Relaxed structures from a DFT study of Ni on Si's site at the C core of the basal 90° Shockley partial in SiC (P63mc)

They can include metastable forms and reference structures, such as a clean host or a free molecule. Learned potentials proposed many of the starting structures, and made any amorphous part.

The defect in the dipole's cell (C448NiSi447, net moment 2 μB), relaxed in r2SCAN:
896
Lattice="19.5527 -20.1928 -1.5565 17.7566 20.1928 1.5522 0 0 12.3107" pbc="T T T"
C 8.909 -5.486 -0.068
C 17.579 -17.966 -0.015
Si 19.369 -17.342 -0.01
C 19.455 -15.45 -0.011
Si 15.938 -14.797 -0.011
Si 21.243 -14.823 -0.012
C 15.97 -12.907 -0.011
C 21.284 -12.921 -0.013
Si 14.206 -12.277 -0.011
Si 19.512 -12.289 -0.012
Si 24.852 -12.308 -0.02
C 14.205 -10.405 -0.012
C 19.521 -10.397 -0.011
C 24.866 -10.397 -0.014
Si 12.43 -9.793 -0.014
Si 17.743 -9.768 -0.01
Si 23.084 -9.755 -0.012
Si 28.433 -9.759 -0.016
C 12.413 -7.92 -0.019
C 17.722 -7.875 -0.009
C 23.076 -7.844 -0.009
C 28.443 -7.83 -0.009
Si 8.893 -7.342 -0.038
Si 14.175 -7.293 -0.007
Si 19.49 -7.242 -0.009
Si 24.858 -7.197 -0.008
Si 30.236 -7.205 -0.017
C 14.136 -5.423 0.001
C 19.437 -5.352 -0.007
C 24.829 -5.285 -0.003
C 30.262 -5.288 -0.021
Si 10.675 -4.869 -0.022
Si 5.416 -4.808 -0.025
Si 15.875 -4.754 -0.004
Si 21.201 -4.706 -0.008
Si 32.083 -4.69 -0.012
Si 26.619 -4.617 0.031
C 10.685 -3.024 0.032
C 5.497 -2.922 -0.024
C 15.773 -2.862 0.007
C 21.084 -2.811 -0.01
C 32.164 -2.784 -0.017
Si 13.973 -2.268 0.012
Si 3.794 -2.236 0.008
Si 19.262 -2.199 -0.005
Si 24.64 -2.115 0.013
Si 30.375 -2.108 -0.029
C 13.768 -0.378 0.028
C 19.051 -0.314 -0.002
C 36.011 -0.304 -0.007
C 26.563 -2.683 0.092
C 4.053 -0.344 0.07
Si 5.928 0.247 0.12
Si 11.979 0.218 0.087
Si 27.168 0.537 0.372
Si 9.392 0.216 1.217
C 8.092 -3.021 1.348
Si 25.076 0.535 1.405
C 8.962 2.104 1.418
C 20.231 -17.98 1.532
Si 22.039 -17.361 1.535
C 22.119 -15.465 1.528
C 16.806 -15.434 1.527
Si 18.584 -14.809 1.527
Si 23.919 -14.849 1.521
C 13.325 -12.884 1.528
C 18.624 -12.914 1.527
C 23.953 -12.937 1.521
Si 16.857 -12.284 1.527
Si 22.178 -12.295 1.525
C 11.55 -10.412 1.526
C 16.861 -10.401 1.527
C 22.191 -10.394 1.527
C 27.54 -10.407 1.523
Si 9.774 -9.805 1.522
Si 15.086 -9.781 1.528
Si 20.409 -9.762 1.528
Si 25.761 -9.753 1.525
C 9.769 -7.94 1.509
C 15.067 -7.901 1.529
C 20.392 -7.862 1.53
C 25.763 -7.831 1.53
Si 11.534 -7.325 1.525
Si 16.826 -7.26 1.53
Si 22.168 -7.225 1.53
Si 27.55 -7.187 1.535
C 6.266 -5.45 1.511
C 11.518 -5.465 1.531
C 16.775 -5.374 1.534
C 22.119 -5.33 1.532
C 27.557 -5.267 1.547
Si 8.041 -4.869 1.452
Si 13.249 -4.792 1.535
Si 18.528 -4.728 1.533
Si 23.892 -4.675 1.534
Si 29.385 -4.655 1.533
C 2.892 -2.87 1.538
C 18.412 -2.834 1.536
C 23.774 -2.781 1.536
C 29.455 -2.759 1.533
Si 6.383 -2.356 1.517
Si 11.413 -2.292 1.548
Si 16.609 -2.219 1.545
Si 21.936 -2.175 1.534
Si 33.118 -2.174 1.526
C 1.345 -0.317 1.55
C 21.689 -0.293 1.531
C 33.361 -0.281 1.5
Si 19.89 0.328 1.541
Si 35.162 0.336 1.523
Si 29.925 0.394 1.524
C 3.352 2.195 1.55
C 19.722 2.22 1.543
Si 5.18 2.799 1.544
Si 10.748 2.76 1.519
Si 16.15 2.819 1.546
Si 21.466 2.865 1.54
Si 31.857 2.893 1.543
C 5.247 4.7 1.535
C 10.686 4.662 1.531
C 16.065 4.711 1.543
C 21.394 4.75 1.545
C 31.92 4.778 1.543
Si 7.055 5.312 1.509
Si 12.468 5.316 1.54
Si 17.836 5.354 1.543
Si 28.425 5.457 1.548
C 7.077 7.233 1.527
C 12.443 7.227 1.541
C 17.797 7.25 1.543
C 23.118 7.284 1.547
C 28.425 7.322 1.542
Si 10.654 7.855 1.538
Si 16.013 7.869 1.543
Si 21.342 7.889 1.544
Si 26.651 7.917 1.548
C 10.658 9.773 1.542
C 16.008 9.764 1.543
C 21.331 9.767 1.541
C 26.646 9.778 1.538
Si 14.23 10.402 1.543
Si 19.56 10.397 1.543
Si 24.871 10.388 1.539
C 14.253 12.309 1.546
C 19.576 12.288 1.543
C 24.874 12.259 1.533
Si 16.042 12.929 1.546
Si 21.352 12.901 1.54
C 16.098 14.824 1.548
C 21.395 14.783 1.54
Si 17.895 15.45 1.548
C 13.177 -2.9 1.559
Si 27.661 -2.093 1.608
C 11.146 -0.41 1.608
C 16.385 -0.333 1.559
Si 3.151 0.304 1.566
Si 14.562 0.28 1.584
C 14.377 2.174 1.55
C 30.082 2.288 1.558
C 24.909 2.387 1.552
Si 26.661 2.991 1.602
C 26.663 4.847 1.574
Si 23.145 5.405 1.551
C 18.007 17.346 1.554
Si 16.258 17.994 1.551
C 28.155 -0.239 1.737
C 6.744 -0.52 1.756
C 8.272 -0.524 2.478
Si 8.814 -2.353 2.901
Si 8.887 -7.337 3.043
C 8.884 -5.476 3.016
Si 10.625 -4.829 3.048
Si 24.681 -2.119 3.045
C 24.407 -0.237 3.002
C 30.819 -0.249 3.014
Si 7.938 2.725 2.974
C 7.952 4.647 3.027
C 17.574 -17.965 3.065
Si 19.366 -17.341 3.068
C 19.452 -15.449 3.066
Si 15.949 -14.784 3.067
Si 21.24 -14.822 3.065
C 15.977 -12.899 3.067
C 21.282 -12.92 3.064
Si 14.208 -12.28 3.068
Si 19.511 -12.289 3.066
Si 24.855 -12.31 3.058
C 14.207 -10.408 3.067
C 19.521 -10.397 3.067
C 24.867 -10.397 3.064
Si 12.433 -9.797 3.064
Si 17.743 -9.769 3.067
Si 23.085 -9.755 3.066
Si 28.433 -9.758 3.065
C 12.421 -7.929 3.059
C 17.722 -7.877 3.069
C 23.077 -7.844 3.068
C 28.443 -7.83 3.074
Si 14.177 -7.288 3.065
Si 19.49 -7.243 3.069
Si 24.859 -7.198 3.069
Si 30.236 -7.205 3.076
C 14.139 -5.411 3.068
C 19.436 -5.353 3.072
C 24.832 -5.288 3.07
C 30.264 -5.289 3.084
Si 5.415 -4.816 3.061
Si 15.878 -4.749 3.074
Si 21.2 -4.708 3.071
Si 32.089 -4.697 3.074
Si 26.622 -4.62 3.076
C 5.503 -2.938 3.065
C 10.579 -2.934 3.061
C 15.776 -2.855 3.083
C 21.079 -2.816 3.072
C 32.184 -2.802 3.078
C 26.571 -2.688 3.079
Si 3.789 -2.247 3.076
Si 13.988 -2.249 3.094
Si 19.263 -2.2 3.076
Si 30.413 -2.112 3.07
C 13.697 -0.366 3.144
C 3.972 -0.348 3.108
C 19.042 -0.316 3.074
C 36.001 -0.302 3.074
Si 5.764 0.242 3.144
Si 0.503 0.321 3.092
Si 17.242 0.31 3.087
Si 22.55 0.36 3.05
Si 32.563 0.36 3.051
C 6.066 2.134 3.066
C 11.66 2.126 3.09
C 17.067 2.203 3.083
C 22.352 2.247 3.082
C 32.71 2.254 3.076
C 27.525 2.377 3.149
Si 13.451 2.784 3.091
Si 18.822 2.843 3.08
Si 24.068 2.93 3.102
Si 34.484 2.87 3.076
Si 29.275 2.998 3.093
C 13.376 4.682 3.081
C 18.739 4.73 3.081
C 24.029 4.802 3.101
C 29.299 4.85 3.083
Si 9.757 5.282 3.066
Si 15.156 5.335 3.083
Si 20.499 5.374 3.083
Si 25.781 5.445 3.107
Si 31.069 5.435 3.082
C 9.758 7.21 3.075
C 15.122 7.239 3.082
C 20.463 7.263 3.082
C 25.769 7.312 3.09
Si 7.978 7.866 3.07
Si 13.333 7.861 3.082
Si 18.683 7.878 3.081
Si 23.994 7.906 3.085
Si 29.31 7.918 3.082
C 13.333 9.767 3.083
C 18.673 9.766 3.081
C 23.986 9.773 3.078
Si 11.554 10.42 3.081
Si 16.9 10.399 3.082
Si 22.214 10.393 3.08
C 11.57 12.344 3.085
C 16.921 12.298 3.084
C 22.222 12.274 3.078
Si 18.703 12.919 3.083
Si 23.996 12.873 3.071
Si 13.368 12.951 3.084
C 18.757 14.808 3.085
C 13.413 14.851 3.085
Si 20.543 15.429 3.082
Si 15.224 15.467 3.086
C 15.33 17.365 3.087
Si 18.914 17.98 3.093
Si 11.819 0.228 3.195
Si 27.874 0.564 3.444
Si 8.335 0.217 4.294
C 8.058 -3.005 4.488
Si 29.969 0.539 4.472
C 8.793 2.086 4.503
C 20.229 -17.978 4.606
Si 22.036 -17.358 4.609
C 22.118 -15.463 4.603
C 16.804 -15.436 4.606
Si 18.583 -14.81 4.606
Si 23.918 -14.847 4.596
C 13.322 -12.892 4.607
C 18.623 -12.914 4.606
C 23.953 -12.936 4.597
Si 16.857 -12.283 4.607
Si 22.178 -12.294 4.602
C 11.55 -10.412 4.603
C 16.861 -10.4 4.607
C 22.191 -10.394 4.605
C 27.539 -10.408 4.6
Si 9.775 -9.807 4.598
Si 15.085 -9.778 4.605
Si 20.41 -9.761 4.606
Si 25.761 -9.752 4.603
C 9.768 -7.944 4.582
C 15.065 -7.895 4.605
C 20.394 -7.86 4.608
C 25.761 -7.829 4.608
Si 11.532 -7.324 4.588
Si 16.826 -7.259 4.608
Si 22.17 -7.222 4.608
Si 27.545 -7.177 4.613
C 6.261 -5.46 4.594
C 11.512 -5.46 4.58
C 16.775 -5.374 4.611
C 22.126 -5.325 4.609
C 27.535 -5.243 4.626
Si 8.025 -4.865 4.552
Si 13.252 -4.801 4.605
Si 18.528 -4.728 4.612
Si 23.903 -4.668 4.608
Si 29.34 -4.604 4.609
C 2.894 -2.864 4.617
C 13.186 -2.92 4.616
C 18.413 -2.835 4.615
C 23.808 -2.765 4.6
C 29.337 -2.63 4.605
Si 11.421 -2.36 4.621
Si 6.378 -2.297 4.604
Si 16.615 -2.218 4.62
Si 21.948 -2.173 4.604
Si 33.129 -2.175 4.608
C 1.359 -0.317 4.639
C 16.403 -0.332 4.626
C 21.69 -0.293 4.581
C 33.361 -0.283 4.606
Si 14.594 0.287 4.644
Si 19.888 0.327 4.604
Si 35.159 0.336 4.616
Si 25.116 0.387 4.601
C 3.366 2.19 4.633
C 14.396 2.181 4.625
C 19.717 2.22 4.618
C 24.956 2.285 4.633
C 30.14 2.39 4.621
Si 10.68 2.69 4.6
Si 5.199 2.785 4.626
Si 16.159 2.824 4.623
Si 21.46 2.865 4.618
Si 31.891 2.935 4.617
C 10.653 4.623 4.611
C 5.254 4.69 4.615
C 16.071 4.714 4.621
C 21.391 4.751 4.621
C 26.661 4.833 4.649
C 31.94 4.807 4.619
Si 7.062 5.298 4.588
Si 12.451 5.297 4.617
Si 17.839 5.356 4.621
Si 23.139 5.417 4.627
Si 28.425 5.447 4.631
C 7.08 7.225 4.604
C 12.435 7.216 4.618
C 17.799 7.252 4.621
C 23.114 7.292 4.624
C 28.425 7.315 4.623
Si 10.652 7.856 4.615
Si 16.014 7.87 4.62
Si 21.339 7.892 4.621
Si 26.651 7.915 4.626
C 10.658 9.774 4.619
C 16.008 9.765 4.621
C 21.329 9.769 4.619
C 26.645 9.776 4.615
Si 14.231 10.405 4.621
Si 19.559 10.397 4.62
Si 24.871 10.387 4.616
C 14.253 12.312 4.623
C 19.574 12.287 4.621
C 24.871 12.258 4.61
Si 16.043 12.93 4.623
Si 21.35 12.899 4.618
C 16.098 14.825 4.624
C 21.394 14.781 4.618
Si 17.895 15.451 4.625
C 18.006 17.349 4.63
Si 16.254 17.994 4.628
Si 27.379 -2.064 4.674
C 6.591 -0.4 4.687
Si 3.178 0.299 4.665
Si 26.667 2.973 4.676
C 11.024 -0.53 4.835
C 26.891 -0.232 4.799
C 9.482 -0.552 5.507
Si 8.977 -2.385 5.96
C 17.579 -17.966 6.141
Si 19.369 -17.343 6.145
C 19.455 -15.45 6.144
Si 15.938 -14.797 6.144
Si 21.243 -14.823 6.143
C 15.97 -12.907 6.144
C 21.284 -12.921 6.142
Si 14.206 -12.277 6.144
Si 19.512 -12.289 6.144
Si 24.852 -12.308 6.136
C 14.205 -10.405 6.143
C 19.522 -10.397 6.144
C 24.866 -10.397 6.141
Si 12.43 -9.792 6.141
Si 17.743 -9.767 6.145
Si 23.084 -9.755 6.144
Si 28.434 -9.759 6.14
C 12.414 -7.919 6.135
C 17.723 -7.875 6.146
C 23.077 -7.844 6.147
C 28.443 -7.83 6.147
Si 8.886 -7.351 6.118
Si 14.174 -7.286 6.143
Si 19.491 -7.242 6.147
Si 24.858 -7.197 6.148
Si 30.236 -7.205 6.139
C 8.893 -5.501 6.089
C 14.134 -5.41 6.146
C 19.438 -5.352 6.149
C 30.262 -5.288 6.135
Si 10.649 -4.887 6.132
Si 5.412 -4.81 6.131
Si 21.202 -4.706 6.148
Si 32.083 -4.689 6.143
C 10.654 -3.057 6.125
C 5.49 -2.924 6.131
C 21.085 -2.811 6.146
C 32.164 -2.784 6.138
Si 30.375 -2.108 6.126
C 24.231 -0.261 6.105
C 36.011 -0.304 6.148
C 30.642 -0.217 6.079
Si 22.486 0.351 6.131
Si 32.496 0.37 6.124
C 11.687 2.126 6.141
Si 7.949 2.727 6.089
C 7.956 4.649 6.125
Si 9.757 5.285 6.146
Si 7.978 7.865 6.147
C 24.829 -5.285 6.153
Si 15.877 -4.751 6.15
Si 26.619 -4.617 6.187
C 15.777 -2.859 6.157
C 26.563 -2.683 6.247
Si 13.993 -2.257 6.158
Si 3.79 -2.237 6.162
Si 19.264 -2.199 6.153
Si 24.64 -2.115 6.168
C 13.781 -0.368 6.184
C 4.052 -0.344 6.224
C 19.051 -0.313 6.156
Si 11.989 0.235 6.223
Si 0.498 0.322 6.166
Si 17.236 0.309 6.17
C 6.096 2.144 6.182
C 17.065 2.202 6.165
C 22.343 2.246 6.153
C 32.698 2.255 6.155
C 27.513 2.354 6.227
Si 13.463 2.795 6.155
Si 18.822 2.84 6.161
Si 24.063 2.934 6.155
Si 29.267 2.946 6.176
Si 34.481 2.866 6.157
C 13.381 4.688 6.157
C 18.739 4.728 6.16
C 24.026 4.803 6.159
C 29.292 4.819 6.168
Si 15.159 5.338 6.158
Si 20.499 5.373 6.161
Si 25.781 5.443 6.181
Si 31.062 5.423 6.16
C 9.758 7.212 6.153
C 15.124 7.24 6.158
C 20.463 7.262 6.16
C 25.769 7.31 6.167
Si 13.334 7.859 6.157
Si 18.683 7.878 6.16
Si 23.994 7.904 6.162
Si 29.31 7.919 6.159
C 13.334 9.765 6.158
C 18.673 9.765 6.16
C 23.985 9.772 6.156
Si 11.556 10.415 6.159
Si 16.899 10.399 6.16
Si 22.213 10.391 6.158
C 11.576 12.332 6.163
C 16.921 12.298 6.161
C 22.22 12.271 6.156
Si 13.371 12.948 6.164
Si 18.702 12.919 6.16
Si 23.994 12.868 6.151
C 13.419 14.848 6.167
C 18.757 14.809 6.162
Si 20.543 15.431 6.16
Si 15.227 15.466 6.165
C 15.336 17.364 6.168
Si 18.915 17.98 6.172
Si 5.928 0.247 6.276
Si 27.168 0.537 6.527
Si 9.4 0.209 7.349
C 8.068 -3.021 7.505
Si 8.036 -4.871 7.609
Si 25.076 0.535 7.56
C 8.964 2.1 7.566
C 20.231 -17.98 7.687
Si 22.039 -17.361 7.69
C 22.119 -15.465 7.684
C 16.806 -15.434 7.682
Si 18.584 -14.809 7.682
Si 23.919 -14.849 7.676
C 13.325 -12.884 7.683
C 18.624 -12.914 7.682
C 23.953 -12.937 7.676
Si 16.857 -12.284 7.682
Si 22.178 -12.295 7.681
C 11.55 -10.412 7.681
C 16.861 -10.401 7.682
C 22.191 -10.394 7.682
C 27.54 -10.407 7.678
Si 9.774 -9.806 7.678
Si 15.086 -9.781 7.681
Si 20.409 -9.762 7.684
Si 25.761 -9.753 7.681
C 9.767 -7.941 7.665
C 15.066 -7.9 7.679
C 20.392 -7.862 7.686
C 25.763 -7.831 7.685
Si 11.532 -7.325 7.68
Si 16.825 -7.26 7.685
Si 22.168 -7.225 7.686
Si 27.55 -7.187 7.69
C 6.262 -5.453 7.668
C 11.514 -5.466 7.681
C 16.774 -5.374 7.688
C 22.119 -5.33 7.688
C 27.557 -5.267 7.702
Si 13.245 -4.793 7.683
Si 18.527 -4.728 7.689
Si 23.892 -4.675 7.69
Si 29.385 -4.655 7.688
C 2.891 -2.87 7.694
C 13.169 -2.902 7.688
C 18.409 -2.834 7.692
C 23.774 -2.781 7.692
C 29.455 -2.759 7.688
Si 6.37 -2.353 7.676
Si 11.401 -2.304 7.65
Si 16.605 -2.219 7.7
Si 21.936 -2.175 7.69
Si 33.118 -2.174 7.682
C 11.148 -0.417 7.735
C 1.343 -0.317 7.704
C 16.384 -0.334 7.718
C 21.689 -0.293 7.687
C 33.361 -0.281 7.655
Si 3.149 0.304 7.72
Si 14.559 0.278 7.744
Si 19.889 0.328 7.698
Si 35.162 0.335 7.679
Si 29.925 0.394 7.679
C 3.351 2.196 7.704
C 14.377 2.173 7.709
C 19.722 2.22 7.699
C 30.082 2.287 7.713
C 24.909 2.387 7.707
Si 5.179 2.8 7.697
Si 10.749 2.756 7.671
Si 16.149 2.818 7.704
Si 21.466 2.865 7.696
Si 31.857 2.893 7.699
C 5.247 4.7 7.69
C 10.686 4.66 7.688
C 16.065 4.71 7.699
C 21.394 4.75 7.701
C 26.663 4.847 7.729
C 31.92 4.778 7.698
Si 7.054 5.312 7.663
Si 12.468 5.315 7.696
Si 17.836 5.354 7.699
Si 23.145 5.405 7.707
Si 28.425 5.457 7.703
C 7.077 7.233 7.682
C 12.443 7.226 7.697
C 17.797 7.25 7.699
C 23.118 7.284 7.702
C 28.425 7.321 7.698
Si 10.655 7.855 7.694
Si 16.012 7.869 7.699
Si 21.342 7.888 7.699
Si 26.651 7.916 7.703
C 10.658 9.773 7.697
C 16.008 9.764 7.699
C 21.33 9.766 7.697
C 26.645 9.777 7.693
Si 14.23 10.402 7.699
Si 19.559 10.396 7.698
Si 24.869 10.385 7.694
C 14.253 12.309 7.702
C 19.574 12.287 7.699
C 24.869 12.253 7.688
Si 16.043 12.929 7.701
Si 21.35 12.9 7.696
C 16.098 14.824 7.703
C 21.393 14.782 7.696
Si 17.895 15.45 7.703
C 18.007 17.346 7.709
Si 16.258 17.994 7.706
Si 27.661 -2.093 7.763
Si 26.661 2.991 7.758
C 6.739 -0.517 7.909
C 28.155 -0.239 7.893
C 8.27 -0.516 8.621
Si 8.812 -2.34 9.045
C 10.56 -2.934 9.13
Si 7.937 2.726 9.124
C 17.574 -17.965 9.22
Si 19.366 -17.341 9.224
C 19.452 -15.449 9.222
Si 15.949 -14.783 9.222
Si 21.24 -14.822 9.221
C 15.977 -12.899 9.222
C 21.282 -12.92 9.22
Si 14.208 -12.279 9.223
Si 19.511 -12.289 9.222
Si 24.855 -12.31 9.213
C 14.207 -10.407 9.222
C 19.521 -10.397 9.223
C 24.867 -10.398 9.219
Si 12.432 -9.797 9.219
Si 17.742 -9.769 9.223
Si 23.085 -9.756 9.221
Si 28.433 -9.759 9.22
C 12.419 -7.93 9.214
C 17.721 -7.877 9.224
C 23.077 -7.845 9.224
C 28.443 -7.83 9.229
Si 8.888 -7.334 9.198
Si 14.176 -7.293 9.216
Si 19.489 -7.243 9.225
Si 24.859 -7.199 9.224
Si 30.236 -7.205 9.231
C 8.887 -5.471 9.172
C 14.138 -5.422 9.214
C 19.435 -5.353 9.228
C 24.832 -5.288 9.225
C 30.264 -5.289 9.239
Si 5.415 -4.814 9.217
Si 10.631 -4.815 9.2
Si 15.873 -4.752 9.227
Si 21.199 -4.708 9.227
Si 32.089 -4.697 9.229
Si 26.622 -4.62 9.231
C 5.5 -2.937 9.225
C 15.763 -2.859 9.235
C 21.077 -2.816 9.228
C 32.184 -2.802 9.233
C 26.571 -2.687 9.234
Si 13.954 -2.263 9.245
Si 3.787 -2.247 9.233
Si 19.259 -2.2 9.232
Si 24.681 -2.119 9.201
Si 30.413 -2.112 9.225
C 19.041 -0.316 9.23
C 36.001 -0.302 9.23
C 24.407 -0.237 9.157
C 30.82 -0.249 9.17
Si 0.503 0.321 9.248
Si 17.24 0.308 9.245
Si 22.551 0.36 9.206
Si 32.563 0.36 9.207
C 6.065 2.135 9.22
C 11.654 2.111 9.246
C 17.067 2.202 9.239
C 22.352 2.247 9.237
C 32.71 2.254 9.231
Si 13.447 2.775 9.248
Si 18.822 2.842 9.236
Si 34.485 2.87 9.231
Si 29.275 2.998 9.248
C 7.952 4.647 9.18
C 13.373 4.676 9.237
C 18.739 4.729 9.237
C 29.299 4.85 9.238
Si 9.757 5.281 9.221
Si 15.154 5.332 9.238
Si 20.499 5.374 9.238
Si 31.069 5.435 9.237
C 9.758 7.21 9.231
C 15.121 7.237 9.237
C 20.463 7.263 9.238
C 25.769 7.312 9.246
Si 7.978 7.865 9.225
Si 13.333 7.86 9.237
Si 18.683 7.878 9.237
Si 23.994 7.905 9.241
Si 29.31 7.918 9.237
C 13.332 9.767 9.238
C 18.673 9.765 9.237
C 23.985 9.772 9.234
Si 11.554 10.42 9.237
Si 16.9 10.399 9.238
Si 22.213 10.392 9.235
C 11.57 12.344 9.24
C 16.921 12.297 9.239
C 22.22 12.273 9.234
Si 18.702 12.918 9.238
Si 23.994 12.872 9.227
Si 13.368 12.951 9.239
C 18.757 14.808 9.241
C 13.414 14.851 9.24
Si 20.543 15.428 9.238
Si 15.224 15.467 9.242
C 15.33 17.365 9.243
Si 18.913 17.979 9.248
C 13.678 -0.379 9.304
C 3.968 -0.348 9.262
Si 5.757 0.244 9.296
Si 11.794 0.193 9.343
C 27.525 2.377 9.304
Si 24.068 2.93 9.257
C 24.029 4.802 9.256
Si 25.781 5.445 9.262
Si 27.874 0.564 9.599
Si 8.317 0.228 10.444
C 8.073 -2.989 10.642
Si 29.969 0.539 10.628
C 9.768 -7.944 10.737
Si 11.529 -7.326 10.744
C 6.269 -5.454 10.75
C 11.513 -5.46 10.733
Si 8.035 -4.853 10.707
Ni 11.432 -2.329 10.734
C 21.69 -0.293 10.736
C 8.787 2.09 10.657
Si 7.062 5.297 10.743
C 20.23 -17.978 10.761
Si 22.036 -17.358 10.765
C 22.118 -15.463 10.758
C 16.804 -15.436 10.761
Si 18.583 -14.811 10.762
Si 23.918 -14.847 10.752
C 13.322 -12.891 10.762
C 18.623 -12.914 10.761
C 23.953 -12.937 10.752
Si 16.857 -12.283 10.762
Si 22.178 -12.294 10.758
C 11.55 -10.412 10.758
C 16.861 -10.4 10.762
C 22.191 -10.394 10.76
C 27.539 -10.408 10.755
Si 9.774 -9.807 10.753
Si 15.085 -9.779 10.761
Si 20.409 -9.761 10.761
Si 25.761 -9.752 10.759
C 15.064 -7.897 10.76
C 20.394 -7.861 10.763
C 25.761 -7.829 10.764
Si 16.824 -7.26 10.763
Si 22.17 -7.223 10.763
Si 27.545 -7.178 10.769
C 16.772 -5.375 10.766
C 22.125 -5.325 10.765
C 27.535 -5.243 10.781
Si 13.262 -4.825 10.763
Si 18.525 -4.728 10.767
Si 23.903 -4.668 10.763
Si 29.34 -4.604 10.764
C 13.231 -2.984 10.784
C 2.894 -2.864 10.774
C 18.406 -2.835 10.77
C 23.808 -2.766 10.755
C 29.337 -2.63 10.76
Si 6.383 -2.293 10.759
Si 16.602 -2.222 10.775
Si 21.947 -2.173 10.759
Si 33.129 -2.175 10.764
Si 27.379 -2.064 10.829
C 6.58 -0.396 10.837
C 1.359 -0.317 10.795
C 16.395 -0.335 10.781
C 33.361 -0.283 10.762
Si 3.178 0.299 10.821
Si 14.582 0.277 10.799
Si 19.888 0.327 10.759
Si 35.159 0.336 10.772
Si 25.116 0.387 10.756
C 3.366 2.19 10.789
C 14.393 2.173 10.78
C 19.717 2.22 10.773
C 24.956 2.285 10.788
C 30.14 2.39 10.777
Si 10.675 2.683 10.754
Si 5.2 2.785 10.782
Si 16.157 2.82 10.778
Si 21.46 2.865 10.773
Si 31.891 2.935 10.773
Si 26.667 2.973 10.831
C 10.652 4.619 10.766
C 5.255 4.69 10.77
C 16.069 4.711 10.776
C 21.392 4.751 10.777
C 26.661 4.833 10.804
C 31.94 4.807 10.774
Si 12.45 5.294 10.772
Si 17.838 5.355 10.776
Si 23.139 5.418 10.783
Si 28.425 5.447 10.786
C 7.08 7.224 10.76
C 12.435 7.215 10.774
C 17.798 7.25 10.776
C 23.115 7.292 10.78
C 28.425 7.315 10.778
Si 10.652 7.855 10.77
Si 16.013 7.869 10.775
Si 21.339 7.892 10.777
Si 26.651 7.915 10.781
C 10.658 9.774 10.774
C 16.008 9.765 10.776
C 21.329 9.769 10.775
C 26.645 9.775 10.77
Si 14.231 10.404 10.776
Si 19.559 10.397 10.776
Si 24.871 10.388 10.771
C 14.253 12.311 10.778
C 19.574 12.287 10.777
C 24.872 12.259 10.765
Si 16.043 12.93 10.778
Si 21.35 12.9 10.774
C 16.098 14.825 10.78
C 21.394 14.781 10.775
Si 17.894 15.451 10.78
C 18.006 17.349 10.786
Si 16.254 17.994 10.784
C 10.918 -0.491 11.027
C 26.891 -0.232 10.955
C 9.452 -0.518 11.682
Si 9.004 -2.358 12.102
C 30.642 -0.217 12.234
Si 7.948 2.729 12.247
C 24.231 -0.261 12.26
Si 0.499 0.323 12.322
Si 17.235 0.308 12.322
Si 22.487 0.351 12.286
Si 32.496 0.37 12.279
C 6.096 2.144 12.338
C 11.681 2.118 12.297
C 17.065 2.201 12.319
C 22.343 2.246 12.308
C 32.698 2.255 12.31
Si 13.461 2.79 12.309
Si 18.822 2.84 12.315
Si 24.063 2.934 12.311
Si 29.267 2.946 12.331
Si 34.481 2.866 12.313
C 7.955 4.649 12.282
C 13.379 4.685 12.312
C 18.739 4.728 12.315
C 24.026 4.803 12.314
C 29.292 4.819 12.324
Si 9.757 5.285 12.3
Si 15.158 5.336 12.313
Si 20.499 5.373 12.316
Si 25.781 5.443 12.336
Si 31.062 5.424 12.315
C 9.758 7.212 12.308
C 15.123 7.238 12.314
C 20.463 7.262 12.316
C 25.769 7.311 12.322
Si 7.978 7.865 12.302
Si 13.334 7.859 12.311
Si 18.683 7.878 12.315
Si 23.994 7.906 12.318
Si 29.31 7.919 12.315
C 13.334 9.765 12.313
C 18.673 9.765 12.315
C 23.986 9.774 12.312
Si 11.556 10.415 12.314
Si 16.899 10.399 12.315
Si 22.214 10.393 12.313
C 11.576 12.332 12.318
C 16.921 12.298 12.317
C 22.223 12.274 12.312
Si 13.371 12.948 12.319
Si 18.703 12.919 12.316
Si 23.998 12.872 12.306
C 13.419 14.848 12.322
C 18.757 14.81 12.318
Si 20.543 15.431 12.316
Si 15.227 15.466 12.32
C 15.336 17.364 12.323
Si 18.915 17.98 12.329
C 27.513 2.354 12.383
